Relaxed structures: P63/mmc Ti2AlN(0001) on Aem2 Bi2TeO5(100)

12 cells of Ti2AlN(0001) on 2 of Bi2TeO5(100), with [11-20] along [011]; the film is strained by +2.7% and −4.4% in the plane and +0.6% along its normal. The learned potential PET-MAD placed the film on the substrate, for up to three pairs of terminations. DFT then relaxed up to 6 Å on each side of the interface, with the rest of the substrate held and the rest of the film rigid, and the same atoms of each slab alone.

The interface (24 Al, 32 Bi, 24 N, 80 O, 16 Te and 48 Ti atoms), relaxed in r2SCAN+rVV10:
224
Lattice="-2.7472 8.2197 0 -10.9889 0 0 0 0 50.4" pbc="T T F"
O -9.39 2.393 7.364
O -3.895 2.393 7.364
O -9.375 5.812 7.366
O -3.881 5.812 7.366
Bi -10.747 4.11 7.947
Bi -5.252 4.11 7.947
Te -8.016 1.324 8.06
Te -2.521 1.324 8.06
Te -8.012 6.899 8.059
Te -2.518 6.899 8.059
O -6.926 2.601 8.902
O -1.432 2.601 8.902
O -12.404 5.635 8.904
O -6.91 5.635 8.904
O -8.867 0.672 9.592
O -3.373 0.672 9.592
O -8.869 7.555 9.586
O -3.374 7.555 9.586
O -10.091 4.103 9.884
O -4.597 4.103 9.884
Bi -8.156 4.109 10.924
Bi -2.662 4.109 10.924
Bi -10.759 1.394 11.049
Bi -5.265 1.394 11.049
Bi -10.76 6.827 11.05
Bi -5.265 6.827 11.05
O -9.218 2.643 12.101
O -3.724 2.643 12.101
O -9.218 5.577 12.101
O -3.724 5.577 12.101
O -9.638 0 12.31
O -6.891 0 12.31
O -4.143 0 12.31
O -1.396 0 12.31
O -6.471 2.643 12.52
O -0.977 2.643 12.52
O -11.966 5.577 12.52
O -6.471 5.577 12.52
Bi -8.009 1.397 13.573
Bi -2.515 1.397 13.573
Bi -8.009 6.823 13.573
Bi -2.515 6.823 13.573
Bi -10.911 4.11 13.698
Bi -5.416 4.11 13.698
O -7.356 4.11 14.719
O -1.861 4.11 14.719
O -6.117 0.735 15.042
O -0.622 0.735 15.042
O -11.611 7.485 15.042
O -6.117 7.485 15.042
O -9.666 2.611 15.722
O -4.172 2.611 15.722
O -9.666 5.608 15.722
O -4.172 5.608 15.722
Te -10.711 1.31 16.566
Te -5.216 1.31 16.566
Bi -8.086 4.11 16.648
Bi -2.591 4.11 16.648
Te -10.711 6.91 16.566
Te -5.216 6.91 16.566
O -6.562 2.386 17.314
O -1.068 2.386 17.314
O -12.057 5.833 17.314
O -6.562 5.833 17.314
O -9.31 2.386 18.828
O -3.815 2.386 18.828
O -9.31 5.833 18.828
O -3.815 5.833 18.828
Bi -10.833 4.11 19.493
Bi -5.338 4.11 19.493
Te -7.964 1.31 19.576
Te -2.469 1.31 19.576
Te -7.964 6.91 19.576
Te -2.469 6.91 19.576
O -6.919 2.611 20.42
O -1.425 2.611 20.42
O -12.413 5.608 20.42
O -6.919 5.608 20.42
O -8.864 0.735 21.1
O -3.369 0.735 21.1
O -8.864 7.485 21.1
O -3.369 7.485 21.1
O -10.103 4.11 21.422
O -4.608 4.11 21.422
Bi -8.164 4.11 22.443
Bi -2.669 4.11 22.443
Bi -10.757 1.397 22.569
Bi -5.262 1.397 22.569
Bi -10.757 6.823 22.569
Bi -5.262 6.823 22.569
O -9.218 2.643 23.622
O -3.724 2.643 23.622
O -9.218 5.577 23.622
O -3.724 5.577 23.622
O -9.638 0 23.831
O -6.891 0 23.831
O -4.143 0 23.831
O -1.396 0 23.831
O -1.088 2.711 23.91
O -6.602 2.651 23.965
O -11.892 5.681 24.114
O -6.416 5.694 24.188
Bi -8.069 1.413 24.952
Bi -2.527 1.471 24.994
Bi -2.567 6.745 25.044
Bi -8.066 6.795 25.044
Bi -10.966 4.022 25.383
Bi -5.606 4.153 25.523
O -10.935 1.58 26.097
O -2.012 4.281 26.082
O -7.717 4.494 26.187
O -4.925 0.863 26.424
O -4.441 5.577 26.882
O -12.722 7.54 27.492
O -10.369 4.203 27.645
O -6.137 3.036 27.664
Te -10.494 1.065 27.848
Bi -2.854 4.761 27.908
O -8.73 1.807 27.951
O -3.377 2.614 28.032
Te -5.003 1.635 28.104
Bi -8.384 3.955 28.132
Te -10.079 7.093 29.588
Te -5.276 7.593 29.641
O -11.378 2.231 30.638
O -6.736 2.2 30.63
O -4.58 4.092 30.562
O -12.415 4.944 30.651
Ti -11.084 3.877 31.625
Ti -3.05 4.58 31.604
Ti -7.107 0.565 31.72
Ti -10.139 1.175 31.708
Ti -1.98 1.765 31.706
Ti -5.101 2.553 31.713
Ti -5.833 5.263 31.67
Ti -11.949 6.592 31.675
Ti -7.98 3.151 31.752
Ti -8.931 5.913 31.752
Ti -6.883 7.999 31.769
Ti -3.867 7.248 31.89
N -10.613 5.499 32.846
N -8.77 0.013 32.873
N -0.749 0.691 32.933
N -3.749 1.383 32.883
N -9.704 2.74 32.897
N -1.681 3.419 32.88
N -7.608 4.792 32.88
N -2.577 6.133 32.94
N -5.588 6.858 32.937
N -8.578 7.545 32.878
N -4.681 4.104 33.04
N -6.734 2.076 33.077
Ti -10.226 7.105 34.027
Ti -2.455 0.251 34.097
Ti -5.407 0.919 34.086
Ti -8.429 1.606 34.09
Ti -11.363 2.305 34.082
Ti -3.354 2.968 34.054
Ti -6.363 3.704 34.105
Ti -9.315 4.354 34.059
Ti -12.274 5.026 34.052
Ti -4.27 5.721 34.12
Ti -7.258 6.404 34.065
Ti -13.171 7.782 34.088
Al -7.082 0.527 36.325
Al -10.059 1.212 36.325
Al -2.046 1.897 36.325
Al -5.022 2.582 36.325
Al -7.998 3.267 36.325
Al -10.974 3.952 36.325
Al -2.962 4.637 36.325
Al -5.938 5.322 36.325
Al -8.914 6.007 36.325
Al -11.89 6.692 36.325
Al -3.877 7.377 36.325
Al -6.854 8.062 36.325
Ti -2.437 0.277 38.54
Ti -5.413 0.962 38.54
Ti -8.389 1.647 38.54
Ti -11.365 2.332 38.54
Ti -3.353 3.017 38.54
Ti -6.329 3.702 38.54
Ti -9.305 4.387 38.54
Ti -12.281 5.072 38.54
Ti -4.269 5.757 38.54
Ti -7.245 6.442 38.54
Ti -10.221 7.127 38.54
Ti -13.197 7.812 38.54
N -8.773 0.04 39.714
N -0.76 0.724 39.714
N -3.736 1.409 39.714
N -6.712 2.094 39.714
N -9.688 2.779 39.714
N -1.676 3.464 39.714
N -4.652 4.149 39.714
N -7.628 4.834 39.714
N -10.604 5.519 39.714
N -2.591 6.204 39.714
N -5.568 6.889 39.714
N -8.544 7.574 39.714
Ti -7.097 0.485 40.889
Ti -10.073 1.17 40.889
Ti -2.06 1.855 40.889
Ti -5.036 2.54 40.889
Ti -8.012 3.225 40.889
Ti -10.989 3.91 40.889
Ti -2.976 4.595 40.889
Ti -5.952 5.279 40.889
Ti -8.928 5.965 40.889
Ti -11.904 6.649 40.889
Ti -3.892 7.334 40.889
Ti -6.868 8.019 40.889
Al -2.455 0.224 43.13
Al -5.431 0.908 43.13
Al -8.407 1.593 43.13
Al -11.383 2.278 43.13
Al -3.371 2.963 43.13
Al -6.347 3.648 43.13
Al -9.323 4.333 43.13
Al -12.299 5.018 43.13
Al -4.287 5.703 43.13
Al -7.263 6.388 43.13
Al -10.239 7.073 43.13
Al -13.215 7.758 43.13

The strained slab of P63/mmc Ti2AlN(0001) alone (24 Al, 24 N and 48 Ti atoms), relaxed in r2SCAN+rVV10:
96
Lattice="-2.7472 8.2197 0 -10.9889 0 0 0 0 25.6" pbc="T T F"
Ti -7.131 0.429 7.116
Ti -10.107 1.114 7.116
Ti -2.094 1.799 7.116
Ti -5.07 2.484 7.116
Ti -8.046 3.169 7.116
Ti -11.023 3.854 7.116
Ti -3.01 4.539 7.116
Ti -5.986 5.224 7.116
Ti -8.962 5.909 7.116
Ti -11.938 6.594 7.116
Ti -3.926 7.279 7.116
Ti -6.902 7.964 7.116
N -0.788 0.67 8.258
N -3.764 1.355 8.258
N -6.74 2.04 8.258
N -9.716 2.725 8.258
N -1.704 3.41 8.258
N -4.68 4.095 8.258
N -7.656 4.78 8.258
N -10.632 5.465 8.258
N -2.619 6.15 8.258
N -5.596 6.835 8.258
N -8.572 7.52 8.258
N -11.548 8.205 8.258
Ti -2.462 0.222 9.433
Ti -5.439 0.907 9.433
Ti -8.415 1.591 9.433
Ti -11.391 2.276 9.433
Ti -3.378 2.962 9.433
Ti -6.355 3.647 9.433
Ti -9.331 4.332 9.433
Ti -12.307 5.016 9.433
Ti -4.294 5.701 9.433
Ti -7.27 6.386 9.433
Ti -10.246 7.071 9.433
Ti -13.223 7.756 9.433
Al -7.106 0.497 11.679
Al -10.082 1.182 11.679
Al -2.07 1.867 11.679
Al -5.046 2.552 11.679
Al -8.022 3.237 11.679
Al -10.998 3.922 11.679
Al -2.985 4.607 11.679
Al -5.961 5.292 11.679
Al -8.938 5.977 11.679
Al -11.914 6.662 11.679
Al -3.901 7.347 11.679
Al -6.877 8.032 11.679
Ti -2.461 0.247 13.893
Ti -5.437 0.932 13.893
Ti -8.413 1.617 13.893
Ti -11.389 2.302 13.893
Ti -3.377 2.987 13.893
Ti -6.353 3.672 13.893
Ti -9.329 4.357 13.893
Ti -12.305 5.042 13.893
Ti -4.292 5.727 13.893
Ti -7.268 6.412 13.893
Ti -10.245 7.097 13.893
Ti -13.221 7.782 13.893
N -8.796 0.009 15.067
N -0.784 0.694 15.067
N -3.76 1.379 15.067
N -6.736 2.064 15.067
N -9.712 2.749 15.067
N -1.699 3.434 15.067
N -4.676 4.119 15.067
N -7.652 4.804 15.067
N -10.628 5.489 15.067
N -2.615 6.174 15.067
N -5.591 6.859 15.067
N -8.567 7.544 15.067
Ti -7.12 0.454 16.243
Ti -10.097 1.139 16.243
Ti -2.084 1.824 16.243
Ti -5.06 2.509 16.243
Ti -8.036 3.194 16.243
Ti -11.012 3.879 16.243
Ti -3 4.564 16.243
Ti -5.976 5.249 16.243
Ti -8.952 5.934 16.243
Ti -11.928 6.619 16.243
Ti -3.915 7.304 16.243
Ti -6.891 7.989 16.243
Al -2.479 0.193 18.483
Al -5.455 0.878 18.483
Al -8.431 1.563 18.483
Al -11.407 2.248 18.483
Al -3.394 2.933 18.483
Al -6.371 3.618 18.483
Al -9.347 4.303 18.483
Al -12.323 4.988 18.483
Al -4.31 5.673 18.483
Al -7.286 6.358 18.483
Al -10.262 7.043 18.483
Al -13.239 7.728 18.483
